Relaxed structures from a DFT study of HBr adsorbed on amorphous HfO2 with 6.7 F per nm²

They can include metastable forms and reference structures, such as a clean host or a free molecule. Learned potentials proposed many of the starting structures, and made any amorphous part.

A slab (BrF8H7Hf28O55), relaxed in r2SCAN+rVV10 with the first 49 atoms held:
99
Lattice="11.0452 0 0 -0.3012 10.8186 0 0 0 30" pbc="T T F"
H 3.936 6.808 5
O 4.146 7.473 5.655
H 0.503 1.544 6.021
H 2.618 3.776 6.006
O 1.034 0.885 6.479
O 1.971 3.436 6.627
H 6.892 8.544 6.691
O 1.544 9.102 6.869
O 9.528 8.735 7.066
Hf 3.057 7.979 7.209
H 4.377 10.627 7.22
O 2.018 6.307 7.3
O 4.565 9.685 7.311
O 6.901 8.257 7.61
Hf -0.088 9.996 7.559
O 10.165 4.413 7.75
Hf 2.333 1.742 7.914
O 4.261 1.958 7.916
Hf 1.026 4.792 7.981
H 6.879 6.044 7.958
O 9.872 0.572 8.287
O 6.962 5.309 8.578
O 7.571 2.533 8.751
Hf 8.725 8.243 8.782
O 1.72 0.124 8.932
Hf 5.617 9.168 9.042
O 1.548 3.061 9.13
Hf 8.717 4.309 9.109
O 3.958 7.954 9.117
Hf 5.618 2.347 9.356
O 9.403 6.454 9.389
O 10.53 9.066 9.431
O 5.564 0.263 9.567
Hf 8.797 1.012 9.78
O 7.66 9.826 9.836
O 0.983 5.385 9.872
O 5.046 4.194 9.951
O 6.887 7.56 9.973
O 9.74 2.813 10.215
Hf 6.206 5.764 10.69
O 1.466 8.172 10.661
Hf 0.733 10.249 10.7
Hf -0.152 6.857 10.828
Hf 0.517 3.438 10.92
O 7.726 4.499 10.956
O 4.279 2.079 11.061
O 6.846 1.814 11.203
Hf 3.387 7.977 11.179
O 5.192 9.052 11.168
O 9.966 0.185 11.254
O 0.993 1.504 11.342
O 4.191 6.147 11.364
O 10.289 5.048 11.606
O 2.796 10.204 11.581
Hf 5.133 0.301 11.658
Hf 7.388 8.708 11.735
Hf 4.023 3.964 11.799
O 9.412 8.124 11.799
O 2.04 4.127 12.175
O 6.862 6.834 12.39
O 6.687 10.447 12.513
Hf 7.379 3.173 12.617
O 5.767 4.358 12.661
O 0.437 9.906 12.718
O 0.396 6.867 12.926
Hf 10.761 1.081 12.981
O -0.046 3.162 13.236
O 2.966 8.108 13.229
O 8.81 1.784 13.293
O 3.771 2.775 13.529
O 4.456 0.154 13.592
Hf 10.283 5.139 13.589
Hf 10.144 8.617 13.75
O 8.294 4.742 13.754
Hf 2.229 10.124 13.765
O 7.899 8.684 13.889
O 1.543 1.215 14.012
Hf 1.899 3.346 14.118
Hf 7.877 0.199 14.16
O 6.459 1.783 14.216
Hf 7.502 6.625 14.248
O 9.581 10.528 14.319
O 3.291 5.24 14.363
Hf 1.894 6.874 14.4
O 9.49 6.83 14.613
F 5.485 7.197 14.724
O 0.828 5.045 14.839
O 0.948 8.635 14.857
Hf 4.561 1.681 14.952
F 3.265 0.037 15.622
F 5.205 3.676 15.6
Hf 4.625 5.598 15.759
F 2.835 2.728 15.872
F 6.776 5.67 15.942
F 3.163 7.139 16.038
F 7.042 10.546 16.072
H 6.539 0.372 16.858
Br 5.46 1.241 17.587
F 4.218 5.318 17.585

A slab (BrF8H7Hf28O55), relaxed in r2SCAN+rVV10 with the first 49 atoms held:
99
Lattice="11.0452 0 0 -0.3012 10.8186 0 0 0 30" pbc="T T F"
H 3.936 6.808 5
O 4.146 7.473 5.655
H 0.503 1.544 6.021
H 2.618 3.776 6.006
O 1.034 0.885 6.479
O 1.971 3.436 6.627
H 6.892 8.544 6.691
O 1.544 9.102 6.869
O 9.528 8.735 7.066
Hf 3.057 7.979 7.209
H 4.377 10.627 7.22
O 2.018 6.307 7.3
O 4.565 9.685 7.311
O 6.901 8.257 7.61
Hf -0.088 9.996 7.559
O 10.165 4.413 7.75
Hf 2.333 1.742 7.914
O 4.261 1.958 7.916
Hf 1.026 4.792 7.981
H 6.879 6.044 7.958
O 9.872 0.572 8.287
O 6.962 5.309 8.578
O 7.571 2.533 8.751
Hf 8.725 8.243 8.782
O 1.72 0.124 8.932
Hf 5.617 9.168 9.042
O 1.548 3.061 9.13
Hf 8.717 4.309 9.109
O 3.958 7.954 9.117
Hf 5.618 2.347 9.356
O 9.403 6.454 9.389
O 10.53 9.066 9.431
O 5.564 0.263 9.567
Hf 8.797 1.012 9.78
O 7.66 9.826 9.836
O 0.983 5.385 9.872
O 5.046 4.194 9.951
O 6.887 7.56 9.973
O 9.74 2.813 10.215
Hf 6.206 5.764 10.69
O 1.466 8.172 10.661
Hf 0.733 10.249 10.7
Hf -0.152 6.857 10.828
Hf 0.517 3.438 10.92
O 7.726 4.499 10.956
O 4.279 2.079 11.061
O 6.846 1.814 11.203
Hf 3.387 7.977 11.179
O 5.192 9.052 11.168
O 9.964 0.178 11.251
O 0.983 1.499 11.355
O 4.182 6.146 11.36
Hf 5.169 0.322 11.65
O 10.297 5.041 11.614
O 2.767 10.187 11.582
Hf 4.038 3.958 11.817
O 9.403 8.12 11.824
Hf 7.387 8.713 11.757
O 2.052 4.095 12.191
O 6.862 6.838 12.391
Hf 7.394 3.19 12.591
O 6.699 10.459 12.559
O 5.779 4.41 12.651
O 0.409 9.891 12.734
O 0.405 6.851 12.935
Hf 10.736 1.058 12.989
O 2.979 8.085 13.238
O 8.797 1.774 13.259
O -0.04 3.138 13.254
O 4.429 0.139 13.537
O 3.807 2.735 13.544
Hf 10.31 5.122 13.601
O 8.32 4.72 13.762
Hf 10.119 8.61 13.776
Hf 2.223 10.106 13.752
O 7.871 8.644 13.933
O 1.535 1.175 14.031
O 6.424 1.951 14.004
Hf 1.925 3.292 14.128
Hf 7.793 0.293 14.219
Hf 7.498 6.595 14.242
O 9.506 10.521 14.347
O 3.325 5.159 14.386
Hf 1.91 6.853 14.407
O 9.492 6.807 14.625
O 0.862 5.018 14.844
F 5.502 7.116 14.808
Hf 4.634 1.592 14.923
O 0.954 8.603 14.867
F 3.345 0.002 15.636
F 6.3 0.147 15.667
F 5.237 3.501 15.82
Hf 4.641 5.487 15.787
F 2.888 2.626 15.868
F 6.795 5.504 15.903
H 7.738 3.188 16.092
F 3.184 7.048 16.053
Br 8.715 2.263 16.582
F 4.237 5.275 17.624

A slab (BrF8H7Hf28O55), relaxed in r2SCAN+rVV10 with the first 49 atoms held:
99
Lattice="11.0452 0 0 -0.3012 10.8186 0 0 0 30" pbc="T T F"
H 3.936 6.808 5
O 4.146 7.473 5.655
H 0.503 1.544 6.021
H 2.618 3.776 6.006
O 1.034 0.885 6.479
O 1.971 3.436 6.627
H 6.892 8.544 6.691
O 1.544 9.102 6.869
O 9.528 8.735 7.066
Hf 3.057 7.979 7.209
H 4.377 10.627 7.22
O 2.018 6.307 7.3
O 4.565 9.685 7.311
O 6.901 8.257 7.61
Hf -0.088 9.996 7.559
O 10.165 4.413 7.75
Hf 2.333 1.742 7.914
O 4.261 1.958 7.916
Hf 1.026 4.792 7.981
H 6.879 6.044 7.958
O 9.872 0.572 8.287
O 6.962 5.309 8.578
O 7.571 2.533 8.751
Hf 8.725 8.243 8.782
O 1.72 0.124 8.932
Hf 5.617 9.168 9.042
O 1.548 3.061 9.13
Hf 8.717 4.309 9.109
O 3.958 7.954 9.117
Hf 5.618 2.347 9.356
O 9.403 6.454 9.389
O 10.53 9.066 9.431
O 5.564 0.263 9.567
Hf 8.797 1.012 9.78
O 7.66 9.826 9.836
O 0.983 5.385 9.872
O 5.046 4.194 9.951
O 6.887 7.56 9.973
O 9.74 2.813 10.215
Hf 6.206 5.764 10.69
O 1.466 8.172 10.661
Hf 0.733 10.249 10.7
Hf -0.152 6.857 10.828
Hf 0.517 3.438 10.92
O 7.726 4.499 10.956
O 4.279 2.079 11.061
O 6.846 1.814 11.203
Hf 3.387 7.977 11.179
O 5.192 9.052 11.168
O 9.966 0.198 11.256
O 1.022 1.483 11.411
O 4.182 6.149 11.36
Hf 5.206 0.339 11.646
O 10.272 5.059 11.601
O 2.78 10.16 11.581
Hf 4.006 3.951 11.817
O 9.398 8.141 11.808
Hf 7.381 8.696 11.752
O 2.042 4.162 12.21
O 6.859 6.829 12.389
O 6.72 10.459 12.526
Hf 7.364 3.2 12.605
O 5.742 4.395 12.663
O 0.436 9.906 12.738
O 0.388 6.879 12.918
Hf 10.68 1.088 12.986
O -0.005 3.161 13.11
O 3.016 8.063 13.242
O 8.771 1.782 13.268
O 4.455 0.106 13.527
O 3.708 2.7 13.539
Hf 10.267 5.106 13.589
O 8.281 4.739 13.742
Hf 10.121 8.6 13.749
Hf 2.303 9.975 13.688
O 7.847 8.652 13.926
O 6.386 1.914 13.958
Hf 7.785 0.259 14.196
O 1.51 1.094 14.167
Hf 1.872 3.407 14.227
Hf 7.48 6.601 14.254
O 9.496 10.506 14.299
Hf 1.897 6.849 14.424
O 3.287 5.116 14.454
O 9.476 6.814 14.601
F 5.451 7.091 14.742
O 0.844 5.134 14.8
Hf 4.612 1.602 14.894
O 0.973 8.602 14.851
H 1.245 1.043 15.11
F 3.032 10.774 15.586
F 6.399 0.171 15.703
F 5.235 3.518 15.757
Hf 4.649 5.487 15.817
F 2.928 2.579 15.877
F 6.78 5.587 15.943
F 3.187 7.062 16.048
Br 10.746 2.597 16.054
F 4.247 5.285 17.647

A slab (BrF8H7Hf28O55), relaxed in r2SCAN+rVV10 with the first 49 atoms held:
99
Lattice="11.0452 0 0 -0.3012 10.8186 0 0 0 30" pbc="T T F"
H 3.936 6.808 5
O 4.146 7.473 5.655
H 0.503 1.544 6.021
H 2.618 3.776 6.006
O 1.034 0.885 6.479
O 1.971 3.436 6.627
H 6.892 8.544 6.691
O 1.544 9.102 6.869
O 9.528 8.735 7.066
Hf 3.057 7.979 7.209
H 4.377 10.627 7.22
O 2.018 6.307 7.3
O 4.565 9.685 7.311
O 6.901 8.257 7.61
Hf -0.088 9.996 7.559
O 10.165 4.413 7.75
Hf 2.333 1.742 7.914
O 4.261 1.958 7.916
Hf 1.026 4.792 7.981
H 6.879 6.044 7.958
O 9.872 0.572 8.287
O 6.962 5.309 8.578
O 7.571 2.533 8.751
Hf 8.725 8.243 8.782
O 1.72 0.124 8.932
Hf 5.617 9.168 9.042
O 1.548 3.061 9.13
Hf 8.717 4.309 9.109
O 3.958 7.954 9.117
Hf 5.618 2.347 9.356
O 9.403 6.454 9.389
O 10.53 9.066 9.431
O 5.564 0.263 9.567
Hf 8.797 1.012 9.78
O 7.66 9.826 9.836
O 0.983 5.385 9.872
O 5.046 4.194 9.951
O 6.887 7.56 9.973
O 9.74 2.813 10.215
Hf 6.206 5.764 10.69
O 1.466 8.172 10.661
Hf 0.733 10.249 10.7
Hf -0.152 6.857 10.828
Hf 0.517 3.438 10.92
O 7.726 4.499 10.956
O 4.279 2.079 11.061
O 6.846 1.814 11.203
Hf 3.387 7.977 11.179
O 5.192 9.052 11.168
O 9.92 0.174 11.284
O 0.963 1.491 11.345
O 4.178 6.145 11.358
O 10.299 5.042 11.608
O 2.744 10.175 11.571
Hf 5.197 0.323 11.668
Hf 4.03 3.956 11.813
O 9.409 8.096 11.796
Hf 7.379 8.738 11.785
O 2.04 4.105 12.185
O 6.846 6.857 12.399
Hf 7.385 3.201 12.595
O 5.775 4.409 12.642
O 0.374 9.893 12.728
O 6.667 10.436 12.667
O 0.391 6.855 12.941
Hf 10.729 1.082 12.957
O -0.053 3.136 13.215
O 2.966 8.084 13.236
O 8.781 1.76 13.311
O 4.354 0.196 13.51
O 3.776 2.76 13.543
Hf 10.3 5.104 13.595
O 8.312 4.728 13.728
Hf 10.146 8.496 13.741
Hf 2.199 10.096 13.732
O 7.976 8.611 13.916
O 1.492 1.181 14.019
O 6.372 1.98 14.01
Hf 1.907 3.296 14.123
Hf 7.501 6.587 14.245
Hf 7.679 0.452 14.377
O 3.324 5.179 14.402
Hf 1.93 6.84 14.424
O 9.609 10.495 14.474
O 9.51 6.753 14.65
O 0.858 5.01 14.828
F 5.512 7.135 14.805
O 0.941 8.586 14.861
Hf 4.55 1.599 14.957
H 9.795 10.801 15.387
F 6.013 0.153 15.629
F 2.956 10.807 15.612
F 5.156 3.504 15.819
Hf 4.652 5.498 15.806
F 2.827 2.6 15.87
F 6.781 5.504 15.889
F 3.189 7.079 16.051
Br 8.711 1.293 16.69
F 4.22 5.311 17.633
